Relaxed crystal structures

Pd2Al13 (P-1), relaxed in r2SCAN:
{"group": "P-1", "cell": {"a": 4.805, "b": 6.361, "c": 8.32, "alpha": 72.15, "beta": 74.27, "gamma": 82.18}, "sites": [["Pd", "2i", 0.154, 0.7926, 0.4635], ["Al", "1a", 0, 0, 0], ["Al", "2i", 0.0538, 0.4034, 0.731], ["Al", "2i", 0.2056, 0.1932, 0.2129], ["Al", "2i", 0.2647, 0.6038, 0.9336], ["Al", "2i", 0.3133, 0.0069, 0.6595], ["Al", "2i", 0.407, 0.4013, 0.401], ["Al", "2i", 0.477, 0.7974, 0.1354]]}

Nd6Zn5 (Immm), relaxed in r2SCAN:
{"group": "Immm", "cell": {"a": 5.125, "b": 7.372, "c": 15.354}, "sites": [["Nd", "4g", 0, 0.2499, 0], ["Nd", "8l", 0, 0.2476, 0.3369], ["Zn", "2b", 0, 0.5, 0.5], ["Zn", "4i", 0, 0, 0.1695], ["Zn", "4j", 0.5, 0, 0.3257]]}

Nd6Zn5 (I4/mmm), relaxed in r2SCAN:
{"group": "I4/mmm", "cell": {"a": 3.683, "c": 41.762}, "sites": [["Zn", "2a", 0, 0, 0], ["Zn", "4e", 0, 0, 0.0876], ["Zn", "4e", 0, 0, 0.1752], ["Nd", "4e", 0, 0, 0.4559], ["Nd", "4e", 0, 0, 0.369], ["Nd", "4e", 0, 0, 0.2825]]}

Nd6Zn5 (I4/mmm), relaxed in PBEsol:
{"group": "I4/mmm", "cell": {"a": 3.624, "c": 41.193}, "sites": [["Zn", "2a", 0, 0, 0], ["Zn", "4e", 0, 0, 0.0877], ["Zn", "4e", 0, 0, 0.1751], ["Nd", "4e", 0, 0, 0.456], ["Nd", "4e", 0, 0, 0.3689], ["Nd", "4e", 0, 0, 0.2822]]}

Ir5Sn7 (P-4n2), relaxed in r2SCAN:
{"group": "P-4n2", "cell": {"a": 6.206, "c": 25.04}, "sites": [["Ir", "2a", 0, 0, 0], ["Ir", "4e", 0, 0, 0.1911], ["Ir", "4e", 0, 0, 0.3973], ["Ir", "2c", 0, 0.5, 0.25], ["Ir", "4h", 0, 0.5, 0.0452], ["Ir", "4h", 0, 0.5, 0.6593], ["Sn", "4f", 0.316, 0.184, 0.25], ["Sn", "8i", 0.3087, 0.3218, 0.3964], ["Sn", "8i", 0.1647, 0.2811, 0.5367], ["Sn", "8i", 0.2439, 0.1568, 0.6779]]}

Pd2Al13 (I4/m), relaxed in r2SCAN:
{"group": "I4/m", "cell": {"a": 6.162, "c": 13.157}, "sites": [["Pd", "4e", 0, 0, 0.2125], ["Al", "2a", 0, 0, 0], ["Al", "8h", 0.2, 0.395, 0], ["Al", "16i", 0.3646, 0.1796, 0.1688]]}
